Relaxed structures: P63mc CdBr2(0001) [4H polytype] on P42/mnm MgF2(101)

7 cells of CdBr2(0001) on 4 of MgF2(101), with [1-540] along [1-2-1]; the film is strained by +4.1% and +0.3% in the plane and −1.6% along its normal. The learned potential PET-MAD placed the film on the substrate, for up to three pairs of terminations. DFT then relaxed up to 6 Å on each side of the interface, with the rest of the substrate held and the rest of the film rigid, and the same atoms of each slab alone.

The interface (56 Br, 28 Cd, 128 F and 64 Mg atoms), relaxed in r2SCAN+rVV10:
276
Lattice="9.1727 5.495 0 -9.1727 5.495 0 0 0 57.6" pbc="T T F"
F -3.678 2.258 7.063
F 0.908 2.258 7.063
F -7.792 5.004 7.061
F -3.205 5.004 7.061
F 1.381 5.004 7.061
F 5.967 5.004 7.061
F -3.678 7.753 7.063
F 0.908 7.753 7.063
Mg -2.424 3.471 7.85
Mg 2.162 3.471 7.85
Mg -2.424 8.966 7.85
Mg 2.162 8.966 7.85
Mg 0.13 0.723 7.851
Mg -4.456 6.218 7.851
Mg 0.13 6.218 7.851
Mg 4.716 6.218 7.851
F -1.399 1.837 8.516
F -5.483 4.584 8.518
F -0.896 4.585 8.518
F 3.69 4.585 8.518
F -5.986 7.332 8.516
F -1.399 7.332 8.516
F 3.187 7.332 8.516
F -0.896 10.079 8.518
F 0.902 0.598 9.64
F -3.196 3.345 9.64
F 1.39 3.345 9.64
F -3.684 6.093 9.64
F 0.902 6.093 9.64
F 5.488 6.093 9.64
F -3.196 8.84 9.64
F 1.39 8.84 9.64
Mg 2.314 1.75 10.351
Mg -2.273 1.75 10.351
Mg -4.607 4.497 10.351
Mg -0.021 4.497 10.351
Mg 4.566 4.497 10.351
Mg -2.273 7.245 10.351
Mg 2.314 7.245 10.351
Mg -0.021 9.992 10.351
F -0.897 2.903 11.116
F 3.689 2.903 11.116
F -5.982 5.651 11.116
F -1.395 5.651 11.116
F 3.191 5.651 11.116
F 7.777 5.651 11.116
F -0.897 8.398 11.116
F 3.689 8.398 11.116
F 1.388 1.682 12.126
F -3.681 4.429 12.126
F 0.905 4.429 12.126
F 5.491 4.429 12.126
F -3.198 7.177 12.126
F 1.388 7.177 12.126
F 5.975 7.177 12.126
F 0.905 9.924 12.126
Mg -4.586 2.84 12.891
Mg 0 2.84 12.891
Mg 4.586 2.84 12.891
Mg -6.879 5.588 12.891
Mg -2.293 5.588 12.891
Mg 2.293 5.588 12.891
Mg 6.879 5.588 12.891
Mg 0 8.335 12.891
F -0.905 1.252 13.655
F -5.975 3.999 13.655
F -1.388 3.999 13.655
F 3.198 3.999 13.655
F -5.491 6.747 13.655
F -0.905 6.747 13.655
F 3.682 6.747 13.655
F -1.388 9.494 13.655
F -3.681 2.762 14.652
F 0.905 2.762 14.652
F -7.784 5.51 14.652
F -3.198 5.51 14.652
F 1.388 5.51 14.652
F 5.975 5.51 14.652
F -3.682 8.257 14.652
F 0.905 8.257 14.652
Mg 0 1.173 15.417
Mg -2.293 3.921 15.417
Mg 2.293 3.921 15.417
Mg -4.586 6.668 15.417
Mg 0 6.668 15.417
Mg 4.586 6.668 15.417
Mg -2.293 9.416 15.417
Mg 2.293 9.416 15.417
F -1.388 2.332 16.181
F 3.198 2.332 16.181
F -5.491 5.08 16.181
F -0.905 5.08 16.181
F 3.682 5.08 16.181
F 8.268 5.08 16.181
F -1.388 7.827 16.181
F 3.198 7.827 16.181
F 0.905 1.095 17.178
F -3.198 3.842 17.178
F 1.388 3.842 17.178
F 5.975 3.842 17.178
F -3.681 6.59 17.178
F 0.905 6.59 17.178
F 5.491 6.59 17.178
F 1.388 9.338 17.178
Mg -2.293 2.254 17.943
Mg 2.293 2.254 17.943
Mg -4.586 5.001 17.943
Mg 0 5.001 17.943
Mg 4.586 5.001 17.943
Mg -2.293 7.749 17.943
Mg 2.293 7.749 17.943
Mg 0 10.496 17.943
F -5.491 3.412 18.708
F -0.905 3.413 18.708
F 3.681 3.412 18.708
F -5.975 6.16 18.708
F -1.388 6.16 18.708
F 3.198 6.16 18.708
F 7.784 6.16 18.708
F -0.905 8.908 18.708
F -3.198 2.175 19.704
F 1.388 2.175 19.704
F -3.681 4.923 19.704
F 0.905 4.923 19.704
F 5.491 4.923 19.704
F -3.198 7.67 19.704
F 1.388 7.67 19.704
F 0.905 10.418 19.704
Mg -4.586 3.334 20.469
Mg 0 3.334 20.469
Mg 4.586 3.334 20.469
Mg -6.879 6.082 20.469
Mg -2.293 6.082 20.469
Mg 2.293 6.082 20.469
Mg 6.88 6.082 20.469
Mg 0 8.829 20.469
F -0.889 1.734 21.227
F -5.993 4.479 21.222
F -1.407 4.478 21.229
F 3.177 4.478 21.227
F -5.472 7.226 21.221
F -0.88 7.222 21.221
F 3.703 7.226 21.228
F -1.41 9.974 21.222
F -3.695 3.28 22.249
F 0.883 3.281 22.247
F 5.467 3.284 22.246
F -7.768 6.029 22.246
F -3.176 6.029 22.249
F 1.408 6.029 22.248
F 5.992 6.029 22.247
F 0.888 8.777 22.249
Mg 0.015 1.68 23.007
Mg -6.893 4.424 23.006
Mg -2.305 4.421 23.018
Mg 2.27 4.423 23.014
Mg 6.857 4.425 23.004
Mg -4.572 7.171 23.002
Mg 0.023 7.169 23.011
Mg 4.613 7.173 23.017
F -1.409 2.808 23.731
F 3.17 2.808 23.705
F -5.461 5.555 23.699
F -0.875 5.559 23.714
F 3.7 5.562 23.71
F 8.287 5.56 23.7
F -1.422 8.3 23.679
F 3.176 8.302 23.702
F 0.88 1.599 24.828
F -3.153 4.358 24.846
F 1.408 4.353 24.845
F 5.994 4.351 24.839
F -3.718 7.109 24.826
F 0.879 7.105 24.85
F 1.438 9.856 24.84
F 5.476 7.09 24.857
Mg -2.165 2.706 25.546
Mg 2.402 2.694 25.507
Mg 4.45 5.449 25.508
Mg -4.689 5.464 25.498
Mg -0.127 5.462 25.524
Mg 9.067 5.455 25.488
Mg -2.18 8.198 25.474
Mg 2.428 8.211 25.506
F -5.417 3.888 26.235
F -1.453 6.641 26.248
F -0.847 9.361 26.183
F -1.373 1.142 26.293
F -0.873 3.902 26.303
F 3.695 3.878 26.258
F -6.005 6.625 26.256
F 3.172 6.65 26.279
Br 1.205 2.03 28.866
Br -2.766 2.808 28.909
Br -3.993 6.752 28.874
Br 3.876 5.216 29.043
Br -0.025 5.981 28.951
Br 2.442 9.088 29.006
Br -1.444 9.916 29.061
Cd -0.527 3.614 30.35
Cd 3.392 2.823 30.387
Cd -4.47 4.401 30.395
Cd -8.419 5.158 30.546
Cd -1.842 7.525 30.471
Cd 6.009 5.946 30.609
Cd 2.094 6.739 30.565
Br -2.273 5.153 31.914
Br -6.192 5.976 31.931
Br -0.949 1.311 31.987
Br 5.543 3.531 32.01
Br 1.634 4.339 31.962
Br 4.283 7.581 32.022
Br 0.314 8.283 32.044
Br 1.247 2.074 35.108
Br -2.684 2.859 35.108
Br 3.867 5.214 35.108
Br -0.064 5.999 35.108
Br -3.995 6.784 35.108
Br 2.557 9.139 35.108
Br -1.374 9.924 35.108
Cd -0.936 1.295 36.637
Cd 5.616 3.65 36.637
Cd 1.685 4.435 36.637
Cd -2.247 5.22 36.637
Cd -6.178 6.005 36.637
Cd 4.305 7.575 36.637
Cd 0.374 8.36 36.637
Br 3.436 2.871 38.17
Br -0.495 3.656 38.17
Br -4.426 4.441 38.17
Br -8.357 5.226 38.17
Br 6.057 6.011 38.17
Br 2.126 6.796 38.17
Br -1.805 7.581 38.17
Br 1.243 2.084 41.323
Br -2.688 2.869 41.323
Br 3.864 5.224 41.323
Br -0.067 6.009 41.323
Br -3.998 6.794 41.323
Br 2.553 9.149 41.323
Br -1.378 9.934 41.323
Cd 3.427 2.865 42.852
Cd -0.504 3.65 42.852
Cd -4.435 4.435 42.852
Cd -8.366 5.22 42.852
Cd 6.048 6.005 42.852
Cd 2.117 6.79 42.852
Cd -1.815 7.575 42.852
Br -0.945 1.289 44.381
Br 5.607 3.644 44.381
Br 1.676 4.429 44.381
Br -2.255 5.214 44.381
Br -6.186 5.999 44.381
Br 4.297 7.569 44.381
Br 0.366 8.354 44.381
Br 1.264 2.114 47.499
Br -2.667 2.899 47.499
Br 3.884 5.254 47.499
Br -0.047 6.039 47.499
Br -3.978 6.824 47.499
Br 2.574 9.179 47.499
Br -1.357 9.964 47.499
Cd -0.919 1.334 49.019
Cd 5.633 3.689 49.019
Cd 1.702 4.474 49.019
Cd -2.229 5.259 49.019
Cd -6.16 6.044 49.019
Cd 4.323 7.614 49.019
Cd 0.392 8.399 49.019
Br 3.451 2.908 50.539
Br -0.48 3.693 50.539
Br -4.411 4.478 50.539
Br -8.343 5.263 50.539
Br 6.072 6.048 50.539
Br 2.14 6.833 50.539
Br -1.791 7.618 50.539

The strained slab of P63mc CdBr2(0001) [4H polytype] alone (56 Br and 28 Cd atoms), relaxed in r2SCAN+rVV10:
84
Lattice="9.1727 5.495 0 -9.1727 5.495 0 0 0 35.84" pbc="T T F"
Br 1.213 2.04 7.123
Br -2.716 2.823 7.124
Br 3.836 5.18 7.122
Br -0.093 5.965 7.123
Br -4.026 6.75 7.126
Br 2.525 9.105 7.126
Br -1.409 9.891 7.123
Cd 3.395 2.823 8.646
Cd -0.535 3.608 8.646
Cd -4.463 4.391 8.647
Cd -8.398 5.178 8.647
Cd 6.017 5.964 8.647
Cd 2.089 6.747 8.647
Cd -1.842 7.532 8.647
Br -0.975 1.245 10.167
Br 5.581 3.601 10.164
Br 1.646 4.386 10.167
Br -2.283 5.17 10.168
Br -6.214 5.952 10.165
Br 4.269 7.524 10.168
Br 0.341 8.309 10.167
Br 1.247 2.074 13.287
Br -2.684 2.859 13.287
Br 3.867 5.214 13.287
Br -0.064 5.999 13.287
Br -3.995 6.784 13.287
Br 2.557 9.139 13.287
Br -1.374 9.924 13.287
Cd -0.936 1.295 14.817
Cd 5.616 3.65 14.817
Cd 1.685 4.435 14.817
Cd -2.247 5.22 14.817
Cd -6.178 6.005 14.817
Cd 4.305 7.575 14.817
Cd 0.374 8.36 14.817
Br 3.436 2.871 16.35
Br -0.495 3.656 16.35
Br -4.426 4.441 16.35
Br -8.357 5.226 16.35
Br 6.057 6.011 16.35
Br 2.126 6.796 16.35
Br -1.805 7.581 16.35
Br 1.243 2.084 19.503
Br -2.688 2.869 19.503
Br 3.864 5.224 19.503
Br -0.067 6.009 19.503
Br -3.998 6.794 19.503
Br 2.553 9.149 19.503
Br -1.378 9.934 19.503
Cd 3.427 2.865 21.032
Cd -0.504 3.65 21.032
Cd -4.435 4.435 21.032
Cd -8.366 5.22 21.032
Cd 6.048 6.005 21.032
Cd 2.117 6.79 21.032
Cd -1.815 7.575 21.032
Br -0.945 1.289 22.56
Br 5.607 3.644 22.56
Br 1.676 4.429 22.56
Br -2.255 5.214 22.56
Br -6.186 5.999 22.56
Br 4.297 7.569 22.56
Br 0.366 8.354 22.56
Br 1.264 2.114 25.679
Br -2.667 2.899 25.679
Br 3.884 5.254 25.679
Br -0.047 6.039 25.679
Br -3.978 6.824 25.679
Br 2.574 9.179 25.679
Br -1.357 9.964 25.679
Cd -0.919 1.334 27.198
Cd 5.633 3.689 27.198
Cd 1.702 4.474 27.198
Cd -2.229 5.259 27.198
Cd -6.16 6.044 27.198
Cd 4.323 7.614 27.198
Cd 0.392 8.399 27.198
Br 3.451 2.908 28.718
Br -0.48 3.693 28.718
Br -4.411 4.478 28.718
Br -8.343 5.263 28.718
Br 6.072 6.048 28.718
Br 2.14 6.833 28.718
Br -1.791 7.618 28.718
